Relaxed structures: P21/c ZrO2(11-1) on Pmn21 Ag3PS4(100)

2 cells of ZrO2(11-1) on 2 of Ag3PS4(100), with [101] along [010]; the film is strained by +1.6% and −1.6% in the plane and +0.3% along its normal. The learned potential PET-MAD placed the film on the substrate, for up to three pairs of terminations. DFT then relaxed up to 6 Å on each side of the interface, with the rest of the substrate held and the rest of the film rigid, and the same atoms of each slab alone.

The interface (36 Ag, 96 O, 12 P, 48 S and 48 Zr atoms), relaxed in r2SCAN+rVV10:
240
Lattice="0 6.8547 0 -12.9774 0 0 0 0 56" pbc="T T F"
S -10.672 4.721 7.308
S -4.183 4.721 7.308
Ag -10.339 2.482 7.922
Ag -3.85 2.482 7.922
S -7.72 5.432 8.64
S -1.231 5.432 8.64
P -9.741 5.496 8.93
P -3.252 5.496 8.93
S -10.592 0.536 9.188
S -4.103 0.536 9.188
Ag -6.692 0.552 9.608
Ag -0.203 0.552 9.608
S -10.29 4.559 10.712
S -3.801 4.559 10.712
Ag -9.43 2.122 10.771
Ag -2.941 2.122 10.771
Ag -12.839 4.883 10.881
Ag -6.35 4.883 10.881
S -6.99 2.406 11.195
S -0.501 2.406 11.195
P -12.811 1.339 12.849
S -10.771 1.321 12.849
P -6.322 1.339 12.849
S -4.282 1.321 12.849
Ag -9.754 5.852 12.849
Ag -3.265 5.852 12.849
S -7.188 6.331 12.849
S -0.699 6.331 12.849
S -6.957 2.363 14.524
S -0.468 2.363 14.524
Ag -12.64 4.81 14.536
Ag -6.152 4.81 14.536
Ag -9.396 2.045 14.941
Ag -2.907 2.045 14.941
S -10.201 4.492 14.952
S -3.712 4.492 14.952
S -10.432 0.523 16.628
S -3.943 0.523 16.628
Ag -6.51 1.003 16.628
Ag -0.021 1.003 16.628
P -9.566 5.516 16.628
S -7.527 5.534 16.628
P -3.078 5.516 16.628
S -1.038 5.534 16.628
Ag -9.396 2.045 18.314
Ag -2.907 2.045 18.314
S -10.201 4.492 18.303
S -3.712 4.492 18.303
S -6.957 2.363 18.731
S -0.468 2.363 18.731
Ag -12.64 4.81 18.719
Ag -6.152 4.81 18.719
P -12.811 1.339 20.406
S -10.771 1.321 20.406
P -6.322 1.339 20.406
S -4.282 1.321 20.406
Ag -9.754 5.852 20.406
Ag -3.265 5.852 20.406
S -7.188 6.331 20.406
S -0.699 6.331 20.406
S -6.957 2.363 22.081
S -0.468 2.363 22.081
Ag -12.64 4.81 22.093
Ag -6.152 4.81 22.093
Ag -9.396 2.045 22.498
Ag -2.907 2.045 22.498
S -10.201 4.492 22.51
S -3.712 4.492 22.51
Ag -12.765 0.538 23.73
Ag -6.44 0.625 23.928
S -3.908 0.525 24.152
S -10.297 0.566 24.242
P -9.569 5.494 24.23
P -3.142 5.486 24.209
S -1.087 5.334 24.312
S -7.544 5.275 24.363
S -3.945 4.498 25.846
S -0.363 1.958 25.866
S -6.953 2.13 25.913
Ag -2.881 2.067 25.892
S -10.342 4.616 25.958
Ag -9.424 2.197 26.096
Ag -12.853 4.74 26.413
Ag -6.444 4.892 26.792
Ag -2.613 5.951 27.372
Ag -9.571 6.434 27.614
S -4.366 1.129 27.84
P -6.383 1.599 27.82
P -12.872 1.76 27.83
S -10.858 1.759 28.189
Ag -3.091 3.195 28.471
S -7.223 6.681 28.483
S -0.852 0.15 28.738
S -0.644 3.491 28.705
S -6.861 3.271 28.883
Ag -11.809 5.349 28.98
O -3.985 3.269 30.448
O -10.51 6.502 30.373
O -4.793 0.171 30.881
O -11.277 3.591 30.863
O -8.211 1.485 31.006
O -1.692 5.037 30.959
Zr -10.34 1.545 31.23
O -12.418 1.399 31.39
Zr -3.872 5.069 31.373
Zr -0.283 3.403 31.54
O -5.923 4.828 31.477
O -8.327 5.332 31.487
Zr -6.774 6.8 31.508
O -1.847 1.978 31.562
Zr -7.44 3.402 31.711
Zr -0.951 0.035 31.766
Zr -3.886 1.812 31.872
Zr -10.333 5.167 31.915
O -6.026 1.982 32.317
O -12.519 5.408 32.329
O -9.402 3.211 32.511
O -2.909 6.694 32.543
O -10.181 0.332 32.849
O -3.702 3.788 32.913
O -0.011 3.192 33.531
O -6.523 6.626 33.519
O -0.693 0.328 33.892
O -7.19 3.739 33.885
O -4.082 1.575 34.098
O -10.559 4.987 34.102
Zr -6.255 1.755 34.441
Zr -12.746 5.184 34.45
O -1.79 4.965 34.647
Zr -2.721 0.06 34.706
O -8.281 1.523 34.651
Zr -9.193 3.467 34.697
Zr -9.826 0.161 34.854
O -10.745 2.11 34.937
Zr -3.34 3.59 34.887
O -4.261 5.553 34.952
Zr -12.751 1.872 35.119
Zr -6.273 5.301 35.108
O -1.954 2.078 35.477
O -8.443 5.505 35.472
O -5.347 3.317 35.642
O -11.831 6.74 35.637
O -6.089 0.425 36.016
O -12.578 3.852 36.016
O -8.837 3.306 36.716
O -2.349 6.733 36.716
O -9.588 0.421 37.097
O -3.1 3.849 37.097
O -12.959 1.641 37.26
O -6.471 5.069 37.26
Zr -2.166 1.853 37.619
Zr -8.654 5.28 37.619
O -4.187 1.622 37.797
O -10.676 5.049 37.797
Zr -11.575 0.136 37.887
Zr -5.086 3.564 37.887
Zr -5.736 0.253 38.02
Zr -12.224 3.68 38.02
O -6.634 2.196 38.111
O -0.146 5.624 38.111
Zr -8.657 1.963 38.287
Zr -2.168 5.39 38.287
O -10.84 2.174 38.645
O -4.351 5.601 38.645
O -1.23 3.395 38.812
O -7.719 6.822 38.812
O -1.988 0.512 39.191
O -8.477 3.939 39.191
O -4.737 3.393 39.892
O -11.225 6.82 39.892
O -5.488 0.509 40.272
O -11.976 3.936 40.272
O -8.859 1.728 40.435
O -2.37 5.156 40.435
Zr -11.042 1.94 40.794
Zr -4.554 5.368 40.794
O -0.087 1.709 40.972
O -6.575 5.137 40.972
Zr -7.474 0.224 41.062
Zr -0.986 3.651 41.062
Zr -1.635 0.341 41.195
Zr -8.124 3.768 41.195
O -2.534 2.284 41.286
O -9.023 5.711 41.286
Zr -4.556 2.05 41.462
Zr -11.045 5.477 41.462
O -6.739 2.261 41.82
O -0.25 5.689 41.82
O -3.618 0.055 41.987
O -10.107 3.482 41.987
O -10.865 0.6 42.366
O -4.377 4.027 42.366
O -7.125 0.053 43.066
O -0.636 3.48 43.066
O -1.387 0.596 43.447
O -7.876 4.023 43.447
O -4.772 1.822 43.599
O -11.261 5.25 43.599
Zr -6.945 2.039 43.954
Zr -0.456 5.466 43.954
O -8.951 1.796 44.126
O -2.462 5.223 44.126
Zr -3.393 0.32 44.225
Zr -9.882 3.747 44.225
Zr -10.476 0.419 44.388
O -11.422 2.37 44.449
Zr -3.987 3.846 44.388
O -4.933 5.798 44.449
Zr -0.48 2.146 44.626
Zr -6.969 5.573 44.626
O -2.651 2.327 44.992
O -9.14 5.755 44.992
O -12.504 0.15 45.178
O -6.015 3.578 45.178
O -6.705 0.718 45.56
O -0.216 4.145 45.56
O -3.038 0.123 46.219
O -9.526 3.551 46.219
O -10.287 0.672 46.563
O -3.798 4.1 46.563
O -0.703 1.918 46.733
O -7.192 5.346 46.733
Zr -12.241 0.477 47.266
Zr -2.831 2.101 47.291
Zr -5.752 3.904 47.266
Zr -9.32 5.529 47.291
Zr -6.444 0.515 47.529
Zr -12.933 3.942 47.529
O -4.875 1.96 47.601
O -11.363 5.388 47.601
O -7.253 2.529 47.707
O -0.764 5.957 47.707
Zr -9.347 2.356 47.816
Zr -2.859 5.783 47.816
O -11.575 2.303 48.183
O -5.087 5.73 48.183
O -8.369 0.324 48.262
O -1.88 3.751 48.262
O -2.716 0.69 48.704
O -9.204 4.117 48.704

The strained slab of P21/c ZrO2(11-1) alone (96 O and 48 Zr atoms), relaxed in r2SCAN+rVV10:
144
Lattice="0 6.8547 0 -12.9774 0 0 0 0 32" pbc="T T F"
O -3.986 3.221 6.845
O -10.475 6.648 6.845
O -4.819 0.159 7.279
O -11.307 3.586 7.279
O -8.118 1.611 7.365
O -1.63 5.038 7.365
Zr -10.327 1.569 7.729
Zr -3.839 4.997 7.729
O -12.427 1.385 7.841
O -5.938 4.812 7.841
O -1.83 1.947 7.943
O -8.319 5.374 7.943
Zr -0.26 3.392 8.011
Zr -6.749 6.819 8.011
Zr -3.878 1.824 8.249
Zr -10.367 5.252 8.249
Zr -0.952 0.014 8.272
Zr -7.441 3.441 8.272
O -6.011 1.981 8.805
O -12.499 5.408 8.805
O -9.401 3.242 8.982
O -2.913 6.669 8.982
O -10.154 0.359 9.325
O -3.665 3.786 9.325
O -0.006 3.183 9.981
O -6.495 6.611 9.981
O -0.689 0.324 10.358
O -7.178 3.751 10.358
O -4.064 1.581 10.56
O -10.552 5.009 10.56
Zr -6.228 1.758 10.916
Zr -12.716 5.185 10.916
O -8.263 1.531 11.091
O -1.774 4.958 11.091
Zr -2.724 0.057 11.152
Zr -9.212 3.484 11.152
Zr -9.807 0.16 11.32
Zr -3.318 3.587 11.32
O -10.737 2.114 11.409
O -4.248 5.542 11.409
Zr -12.744 1.869 11.588
Zr -6.255 5.296 11.588
O -1.937 2.08 11.935
O -8.426 5.507 11.935
O -5.335 3.319 12.099
O -11.823 6.747 12.099
O -6.076 0.423 12.475
O -12.565 3.85 12.475
O -8.825 3.304 13.175
O -2.336 6.731 13.175
O -9.576 0.419 13.556
O -3.087 3.847 13.556
O -12.947 1.639 13.719
O -6.458 5.066 13.719
Zr -2.153 1.851 14.078
Zr -8.642 5.278 14.078
Zr -11.562 0.134 14.346
O -4.175 1.62 14.256
Zr -5.073 3.562 14.346
O -10.663 5.047 14.256
Zr -5.723 0.251 14.479
Zr -12.212 3.678 14.479
O -6.622 2.194 14.57
O -0.133 5.622 14.57
Zr -8.644 1.961 14.746
Zr -2.155 5.388 14.746
O -10.827 2.172 15.104
O -4.338 5.599 15.104
O -1.218 3.393 15.271
O -7.706 6.82 15.271
O -1.976 0.51 15.65
O -8.464 3.937 15.65
O -4.724 3.391 16.351
O -11.213 6.818 16.351
O -5.475 0.507 16.731
O -11.964 3.934 16.731
O -8.846 1.726 16.894
O -2.357 5.154 16.894
Zr -11.03 1.938 17.253
Zr -4.541 5.366 17.253
O -0.074 1.707 17.431
O -6.563 5.135 17.431
Zr -7.462 0.222 17.521
Zr -0.973 3.649 17.521
Zr -1.622 0.339 17.654
O -2.521 2.281 17.745
Zr -8.111 3.766 17.654
O -9.01 5.709 17.745
Zr -4.543 2.048 17.921
Zr -11.032 5.475 17.921
O -6.726 2.259 18.279
O -0.238 5.686 18.279
O -3.606 0.053 18.446
O -10.095 3.48 18.446
O -10.853 0.597 18.825
O -4.364 4.025 18.825
O -7.112 0.051 19.526
O -0.623 3.478 19.526
O -1.375 0.594 19.906
O -7.863 4.021 19.906
O -4.759 1.82 20.059
O -11.248 5.248 20.059
Zr -6.932 2.037 20.413
Zr -0.444 5.464 20.413
O -8.938 1.794 20.585
O -2.449 5.221 20.585
Zr -3.38 0.318 20.684
Zr -9.869 3.745 20.684
Zr -10.463 0.417 20.848
Zr -3.974 3.844 20.848
O -11.409 2.368 20.908
O -4.92 5.795 20.908
Zr -0.467 2.144 21.085
Zr -6.956 5.571 21.085
O -2.639 2.325 21.451
O -9.127 5.753 21.451
O -12.491 0.148 21.638
O -6.002 3.576 21.638
O -6.692 0.716 22.019
O -0.204 4.143 22.019
O -3.025 0.121 22.678
O -9.514 3.549 22.678
O -10.274 0.67 23.022
O -3.785 4.098 23.022
O -0.69 1.916 23.192
O -7.179 5.344 23.192
Zr -12.228 0.475 23.725
Zr -5.739 3.902 23.725
Zr -2.818 2.099 23.751
Zr -9.307 5.527 23.751
Zr -6.432 0.513 23.988
Zr -12.92 3.94 23.988
O -4.862 1.958 24.06
O -11.351 5.385 24.06
O -7.24 2.527 24.166
O -0.751 5.954 24.166
Zr -9.335 2.354 24.275
Zr -2.846 5.781 24.275
O -11.563 2.301 24.642
O -5.074 5.728 24.642
O -8.356 0.322 24.721
O -1.867 3.749 24.721
O -2.703 0.687 25.163
O -9.192 4.115 25.163
